Relaxed structures from a DFT study of SiHMe3 adsorbed on 4H-SiC(0001), with one OH on each top Si atom

They can include metastable forms and reference structures, such as a clean host or a free molecule. Learned potentials proposed many of the starting structures, and made any amorphous part.

A slab (C51H34O12Si49), relaxed in r2SCAN+rVV10 with the first 36 atoms held:
146
Lattice="10.6518 0 0 -5.3259 9.2248 0 0 0 32" pbc="T T F"
H 0 0 5
H 5.326 0 5
H 2.663 1.538 5
H 7.989 1.538 5
H 0 3.075 5
H 5.326 3.075 5
H -2.663 4.613 5
H 2.663 4.613 5
H 0 6.15 5
H 5.326 6.15 5
H -2.663 7.688 5
H 2.663 7.688 5
C 0 0 6.098
C 5.326 0 6.098
C 2.663 1.537 6.098
C 7.989 1.537 6.098
C 0 3.075 6.098
C 5.326 3.075 6.098
C -2.663 4.612 6.098
C 2.663 4.612 6.098
C 0 6.15 6.098
C 5.326 6.15 6.098
C -2.663 7.687 6.098
C 2.663 7.687 6.098
Si 3.551 0 6.729
Si 8.877 0 6.729
Si 0.888 1.537 6.729
Si 6.213 1.537 6.729
Si -1.775 3.075 6.729
Si 3.551 3.075 6.729
Si 0.888 4.612 6.729
Si 6.213 4.612 6.729
Si -1.775 6.15 6.729
Si 3.551 6.15 6.729
Si -4.438 7.687 6.729
Si 0.888 7.687 6.729
C 3.551 0.001 8.617
C 8.877 0.001 8.617
C 0.888 1.536 8.617
C 6.214 1.536 8.617
C -1.775 3.076 8.617
C 3.551 3.076 8.617
C 0.888 4.611 8.617
C 6.214 4.611 8.617
C -1.775 6.151 8.617
C 3.551 6.151 8.617
C -4.438 7.686 8.617
C 0.888 7.686 8.617
Si 2.663 1.539 9.246
Si 7.989 1.539 9.246
Si 0 3.073 9.246
Si 5.326 3.073 9.246
Si -2.663 4.614 9.246
Si 2.663 4.614 9.246
Si 0 6.148 9.246
Si 5.326 6.148 9.246
Si -2.663 7.689 9.246
Si 2.663 7.689 9.246
Si -5.326 9.223 9.246
Si 0 9.223 9.246
C 2.663 1.542 11.129
C 7.989 1.542 11.129
C 0.001 3.07 11.129
C 5.326 3.07 11.129
C -2.663 4.617 11.129
C 2.663 4.617 11.129
C 0 6.145 11.13
C 5.326 6.146 11.129
C -2.663 7.692 11.129
C 2.663 7.691 11.129
C 0 9.22 11.129
C 5.326 9.22 11.129
Si 1.776 0.007 11.764
Si 7.101 0.006 11.763
Si 4.438 1.531 11.763
Si 9.765 1.531 11.764
Si 1.776 3.082 11.764
Si 7.102 3.081 11.764
Si -0.887 4.606 11.765
Si 4.439 4.606 11.764
Si -3.551 6.157 11.763
Si 1.776 6.156 11.765
Si -0.888 7.68 11.764
Si 4.438 7.681 11.764
C 1.781 0.018 13.657
C 7.107 0.017 13.654
C 4.444 1.52 13.654
C 9.77 1.521 13.655
C 1.782 3.092 13.656
C 7.107 3.092 13.656
C -0.882 4.595 13.658
C 4.444 4.596 13.656
C -3.546 6.168 13.654
C 1.781 6.167 13.657
C -0.883 7.669 13.656
C 4.443 7.671 13.655
Si 2.676 1.558 14.265
Si 8.002 1.556 14.262
Si 0.013 3.054 14.267
Si 5.338 3.055 14.262
Si -2.652 4.633 14.263
Si 2.676 4.632 14.267
Si 0.012 6.13 14.267
Si 5.338 6.132 14.263
Si -2.651 7.707 14.265
Si 2.675 7.707 14.266
Si -5.314 9.206 14.266
Si 0.012 9.204 14.262
O 2.784 1.635 15.914
O 8.107 1.629 15.91
O 0.128 2.978 15.914
O 5.439 2.973 15.911
O -2.557 4.717 15.912
O 2.783 4.708 15.915
O 0.118 6.054 15.915
O 5.447 6.063 15.912
O -2.549 7.782 15.914
O 2.782 7.784 15.914
O -5.212 9.133 15.914
O 0.119 9.127 15.91
H 1.988 2.006 16.326
H 7.31 1.991 16.326
H -0.653 2.594 16.343
H 4.634 2.618 16.322
H 1.983 5.066 16.331
H 7.308 5.115 16.318
H -0.678 5.687 16.331
H 4.643 5.724 16.336
H -3.346 8.149 16.326
H 1.985 8.147 16.331
H -0.677 8.765 16.33
H 4.641 8.768 16.326
H 8.585 3.36 17.936
H 6.043 1.267 18.044
H 5.711 4.348 18.055
C 8.626 3.157 19.008
C 6.151 1.317 19.13
C 5.818 4.366 19.143
H 9.239 2.267 19.168
H 6.768 0.47 19.439
H 6.247 5.33 19.426
H -1.521 4.001 19.482
H 5.157 1.177 19.562
H 4.818 4.306 19.577
Si 6.897 2.94 19.693
H 6.97 2.926 21.183

A slab (C51H34O12Si49), relaxed in r2SCAN+rVV10 with the first 36 atoms held:
146
Lattice="10.6518 0 0 -5.3259 9.2248 0 0 0 32" pbc="T T F"
H 0 0 5
H 5.326 0 5
H 2.663 1.538 5
H 7.989 1.538 5
H 0 3.075 5
H 5.326 3.075 5
H -2.663 4.613 5
H 2.663 4.613 5
H 0 6.15 5
H 5.326 6.15 5
H -2.663 7.688 5
H 2.663 7.688 5
C 0 0 6.098
C 5.326 0 6.098
C 2.663 1.537 6.098
C 7.989 1.537 6.098
C 0 3.075 6.098
C 5.326 3.075 6.098
C -2.663 4.612 6.098
C 2.663 4.612 6.098
C 0 6.15 6.098
C 5.326 6.15 6.098
C -2.663 7.687 6.098
C 2.663 7.687 6.098
Si 3.551 0 6.729
Si 8.877 0 6.729
Si 0.888 1.537 6.729
Si 6.213 1.537 6.729
Si -1.775 3.075 6.729
Si 3.551 3.075 6.729
Si 0.888 4.612 6.729
Si 6.213 4.612 6.729
Si -1.775 6.15 6.729
Si 3.551 6.15 6.729
Si -4.438 7.687 6.729
Si 0.888 7.687 6.729
C 3.551 0.001 8.617
C 8.877 0.001 8.617
C 0.888 1.536 8.617
C 6.214 1.536 8.617
C -1.775 3.076 8.617
C 3.551 3.076 8.617
C 0.888 4.611 8.617
C 6.214 4.611 8.617
C -1.775 6.151 8.617
C 3.551 6.151 8.617
C -4.438 7.686 8.617
C 0.888 7.686 8.617
Si 2.663 1.539 9.246
Si 7.989 1.539 9.246
Si 0 3.073 9.246
Si 5.327 3.073 9.246
Si -2.663 4.614 9.246
Si 2.663 4.614 9.246
Si 0.001 6.148 9.246
Si 5.326 6.148 9.246
Si -2.663 7.689 9.246
Si 2.663 7.689 9.246
Si -5.325 9.223 9.246
Si 0.001 9.223 9.246
C 2.663 1.542 11.129
C 7.989 1.542 11.13
C 0.001 3.07 11.129
C 5.327 3.07 11.13
C -2.662 4.617 11.13
C 2.663 4.617 11.129
C 0.001 6.145 11.129
C 5.327 6.146 11.129
C -2.663 7.692 11.129
C 2.664 7.692 11.129
C 0.001 9.22 11.129
C 5.327 9.22 11.129
Si 1.776 0.006 11.764
Si 7.102 0.007 11.765
Si 4.439 1.53 11.762
Si 9.765 1.531 11.765
Si 1.776 3.081 11.764
Si 7.102 3.082 11.765
Si -0.886 4.606 11.764
Si 4.439 4.606 11.764
Si -3.55 6.156 11.764
Si 1.776 6.157 11.764
Si -0.887 7.68 11.763
Si 4.439 7.681 11.764
C 1.781 0.017 13.656
C 7.107 0.018 13.657
C 4.444 1.519 13.653
C 9.77 1.52 13.657
C 1.782 3.092 13.656
C 7.108 3.093 13.659
C -0.881 4.595 13.655
C 4.444 4.596 13.655
C -3.545 6.167 13.656
C 1.782 6.168 13.655
C -0.882 7.669 13.654
C 4.444 7.671 13.655
Si 2.676 1.556 14.263
Si 8.002 1.558 14.268
Si 0.014 3.055 14.266
Si 5.337 3.055 14.261
Si -2.649 4.634 14.266
Si 2.676 4.633 14.264
Si 0.013 6.129 14.265
Si 5.338 6.131 14.264
Si -2.65 7.707 14.265
Si 2.676 7.707 14.266
Si -5.313 9.205 14.266
Si 0.012 9.204 14.261
O 2.787 1.629 15.912
O 8.111 1.635 15.916
O 0.121 2.979 15.914
O 5.426 2.969 15.91
O -2.534 4.713 15.913
O 2.781 4.71 15.913
O 0.119 6.053 15.913
O 5.444 6.06 15.912
O -2.547 7.779 15.914
O 2.783 7.783 15.914
O -5.207 9.13 15.914
O 0.112 9.124 15.909
H 1.988 1.984 16.334
H 7.321 2.006 16.338
H -0.676 2.615 16.329
H 4.626 2.583 16.304
H 1.981 5.068 16.328
H 7.346 5.118 16.338
H -0.677 5.679 16.324
H 4.644 5.71 16.333
H -3.345 8.143 16.327
H 1.986 8.145 16.332
H -0.682 8.748 16.322
H 4.646 8.767 16.328
H 6.106 4.357 17.934
H 5.754 1.232 18.031
H 3.288 3.295 18.076
C 6.165 4.379 19.025
C 5.828 1.333 19.117
C 3.359 3.173 19.16
H 7.215 4.293 19.311
H 6.881 1.227 19.391
H 2.751 2.311 19.443
H 5.8 5.35 19.365
H 5.286 0.494 19.56
H 2.911 4.06 19.615
Si 5.139 2.97 19.705
H 5.189 2.996 21.196

A slab (C51H34O12Si49), relaxed in r2SCAN+rVV10 with the first 36 atoms held:
146
Lattice="10.6518 0 0 -5.3259 9.2248 0 0 0 32" pbc="T T F"
H 0 0 5
H 5.326 0 5
H 2.663 1.538 5
H 7.989 1.538 5
H 0 3.075 5
H 5.326 3.075 5
H -2.663 4.613 5
H 2.663 4.613 5
H 0 6.15 5
H 5.326 6.15 5
H -2.663 7.688 5
H 2.663 7.688 5
C 0 0 6.098
C 5.326 0 6.098
C 2.663 1.537 6.098
C 7.989 1.537 6.098
C 0 3.075 6.098
C 5.326 3.075 6.098
C -2.663 4.612 6.098
C 2.663 4.612 6.098
C 0 6.15 6.098
C 5.326 6.15 6.098
C -2.663 7.687 6.098
C 2.663 7.687 6.098
Si 3.551 0 6.729
Si 8.877 0 6.729
Si 0.888 1.537 6.729
Si 6.213 1.537 6.729
Si -1.775 3.075 6.729
Si 3.551 3.075 6.729
Si 0.888 4.612 6.729
Si 6.213 4.612 6.729
Si -1.775 6.15 6.729
Si 3.551 6.15 6.729
Si -4.438 7.687 6.729
Si 0.888 7.687 6.729
C 3.551 0.001 8.617
C 8.877 0.001 8.617
C 0.888 1.536 8.617
C 6.214 1.536 8.617
C -1.775 3.076 8.617
C 3.551 3.076 8.617
C 0.888 4.611 8.617
C 6.214 4.611 8.617
C -1.775 6.151 8.617
C 3.551 6.151 8.617
C -4.438 7.686 8.617
C 0.888 7.686 8.617
Si 2.663 1.539 9.245
Si 7.989 1.539 9.246
Si 0 3.073 9.246
Si 5.327 3.073 9.246
Si -2.663 4.614 9.246
Si 2.663 4.614 9.246
Si 0.001 6.148 9.245
Si 5.326 6.148 9.246
Si -2.663 7.689 9.246
Si 2.663 7.689 9.246
Si -5.326 9.223 9.246
Si 0.001 9.223 9.246
C 2.663 1.542 11.128
C 7.989 1.542 11.13
C 0.001 3.07 11.129
C 5.327 3.07 11.129
C -2.662 4.617 11.129
C 2.663 4.617 11.129
C 0.001 6.145 11.128
C 5.327 6.145 11.129
C -2.663 7.692 11.128
C 2.664 7.692 11.129
C 0.001 9.22 11.128
C 5.326 9.22 11.13
Si 1.776 0.006 11.764
Si 7.102 0.006 11.764
Si 4.439 1.53 11.762
Si 9.764 1.531 11.765
Si 1.776 3.081 11.763
Si 7.102 3.081 11.765
Si -0.886 4.606 11.763
Si 4.439 4.606 11.763
Si -3.55 6.156 11.763
Si 1.776 6.157 11.763
Si -0.887 7.68 11.762
Si 4.439 7.681 11.765
C 1.781 0.017 13.656
C 7.108 0.017 13.656
C 4.444 1.519 13.652
C 9.77 1.52 13.657
C 1.782 3.091 13.654
C 7.107 3.093 13.658
C -0.88 4.594 13.653
C 4.444 4.595 13.654
C -3.545 6.167 13.654
C 1.781 6.168 13.654
C -0.882 7.669 13.653
C 4.445 7.67 13.656
Si 2.676 1.557 14.263
Si 8.001 1.557 14.268
Si 0.014 3.055 14.265
Si 5.337 3.054 14.26
Si -2.648 4.634 14.263
Si 2.675 4.633 14.262
Si 0.013 6.129 14.263
Si 5.339 6.129 14.265
Si -2.651 7.707 14.263
Si 2.676 7.707 14.266
Si -5.313 9.205 14.266
Si 0.012 9.203 14.261
O 2.785 1.633 15.912
O 8.108 1.634 15.916
O 0.123 2.981 15.913
O 5.424 2.966 15.91
O -2.533 4.716 15.91
O 2.78 4.71 15.909
O 0.118 6.054 15.911
O 5.448 6.052 15.913
O -2.548 7.78 15.912
O 2.783 7.781 15.914
O -5.207 9.128 15.914
O 0.111 9.122 15.909
H 1.987 1.993 16.331
H 7.316 2.003 16.337
H -0.675 2.621 16.331
H 4.625 2.579 16.302
H 1.983 5.072 16.327
H 7.348 5.129 16.331
H -0.676 5.679 16.324
H 4.652 5.69 16.333
H -3.344 8.15 16.325
H 1.985 8.14 16.332
H -0.682 8.741 16.319
H 4.647 8.762 16.327
H 6.378 4.105 17.949
H 5.576 1.136 18.113
H 3.371 3.467 18.076
C 6.428 4.15 19.038
C 5.56 1.224 19.202
C 3.442 3.46 19.166
H 7.441 3.878 19.344
H 6.25 5.182 19.347
H 2.683 2.774 19.549
H 3.187 4.464 19.515
H 4.826 0.509 19.582
H 6.541 0.918 19.573
Si 5.156 2.971 19.739
H 5.193 3.031 21.23

A slab (C51H34O12Si49), relaxed in r2SCAN+rVV10 with the first 36 atoms held:
146
Lattice="10.6518 0 0 -5.3259 9.2248 0 0 0 32" pbc="T T F"
H 0 0 5
H 5.326 0 5
H 2.663 1.538 5
H 7.989 1.538 5
H 0 3.075 5
H 5.326 3.075 5
H -2.663 4.613 5
H 2.663 4.613 5
H 0 6.15 5
H 5.326 6.15 5
H -2.663 7.688 5
H 2.663 7.688 5
C 0 0 6.098
C 5.326 0 6.098
C 2.663 1.537 6.098
C 7.989 1.537 6.098
C 0 3.075 6.098
C 5.326 3.075 6.098
C -2.663 4.612 6.098
C 2.663 4.612 6.098
C 0 6.15 6.098
C 5.326 6.15 6.098
C -2.663 7.687 6.098
C 2.663 7.687 6.098
Si 3.551 0 6.729
Si 8.877 0 6.729
Si 0.888 1.537 6.729
Si 6.213 1.537 6.729
Si -1.775 3.075 6.729
Si 3.551 3.075 6.729
Si 0.888 4.612 6.729
Si 6.213 4.612 6.729
Si -1.775 6.15 6.729
Si 3.551 6.15 6.729
Si -4.438 7.687 6.729
Si 0.888 7.687 6.729
C 3.551 0.001 8.617
C 8.877 0.001 8.617
C 0.888 1.536 8.617
C 6.214 1.536 8.617
C -1.775 3.076 8.617
C 3.551 3.076 8.617
C 0.888 4.611 8.617
C 6.214 4.611 8.617
C -1.775 6.151 8.617
C 3.551 6.151 8.617
C -4.438 7.686 8.617
C 0.888 7.686 8.617
Si 2.663 1.539 9.246
Si 7.989 1.539 9.246
Si 0 3.073 9.246
Si 5.326 3.073 9.246
Si -2.663 4.614 9.246
Si 2.663 4.614 9.246
Si 0 6.148 9.246
Si 5.326 6.148 9.246
Si -2.663 7.689 9.246
Si 2.663 7.689 9.246
Si -5.326 9.223 9.246
Si 0 9.223 9.246
C 2.663 1.542 11.129
C 7.989 1.542 11.129
C 0.001 3.07 11.129
C 5.326 3.07 11.13
C -2.662 4.617 11.13
C 2.664 4.617 11.129
C 0.001 6.145 11.13
C 5.326 6.145 11.129
C -2.662 7.692 11.129
C 2.663 7.691 11.13
C 0.001 9.22 11.129
C 5.326 9.22 11.129
Si 1.776 0.007 11.763
Si 7.102 0.006 11.765
Si 4.439 1.531 11.764
Si 9.764 1.531 11.764
Si 1.776 3.081 11.764
Si 7.102 3.081 11.765
Si -0.887 4.606 11.765
Si 4.439 4.606 11.764
Si -3.55 6.156 11.763
Si 1.776 6.156 11.765
Si -0.887 7.681 11.764
Si 4.439 7.681 11.765
C 1.781 0.017 13.655
C 7.107 0.016 13.656
C 4.444 1.52 13.655
C 9.77 1.519 13.654
C 1.782 3.092 13.655
C 7.107 3.091 13.657
C -0.881 4.595 13.658
C 4.444 4.596 13.656
C -3.544 6.167 13.654
C 1.781 6.166 13.657
C -0.882 7.671 13.655
C 4.444 7.669 13.657
Si 2.675 1.557 14.265
Si 8.002 1.556 14.266
Si 0.013 3.053 14.263
Si 5.338 3.055 14.264
Si -2.651 4.632 14.264
Si 2.675 4.631 14.267
Si 0.013 6.131 14.265
Si 5.339 6.13 14.265
Si -2.65 7.708 14.262
Si 2.676 7.706 14.266
Si -5.313 9.205 14.265
Si 0.013 9.206 14.265
O 2.78 1.631 15.913
O 8.119 1.624 15.914
O 0.116 2.968 15.911
O 5.44 2.981 15.911
O -2.558 4.717 15.913
O 2.78 4.704 15.915
O 0.119 6.064 15.914
O 5.45 6.052 15.914
O -2.546 7.789 15.911
O 2.781 7.779 15.915
O -5.208 9.129 15.913
O 0.12 9.134 15.914
H 1.983 1.998 16.327
H 7.316 1.953 16.347
H -0.671 2.573 16.319
H 4.643 2.618 16.329
H 1.983 5.063 16.334
H 7.287 5.087 16.308
H -0.69 5.738 16.337
H 4.655 5.685 16.332
H 1.98 8.136 16.329
H -3.339 8.165 16.324
H -0.681 8.781 16.331
H 4.648 8.761 16.327
H 6.912 3.434 17.983
H -0.66 4.245 18.033
H -2.884 6.458 18.09
C 7.029 3.339 19.065
C -0.7 4.286 19.123
C -2.98 6.34 19.172
H 7.385 2.328 19.28
H 6.63 6.534 19.439
H -0.336 3.327 19.5
H 6.038 3.444 19.512
H -0.002 5.058 19.455
H -2.368 7.114 19.641
Si -2.44 4.633 19.717
H -2.452 4.583 21.209
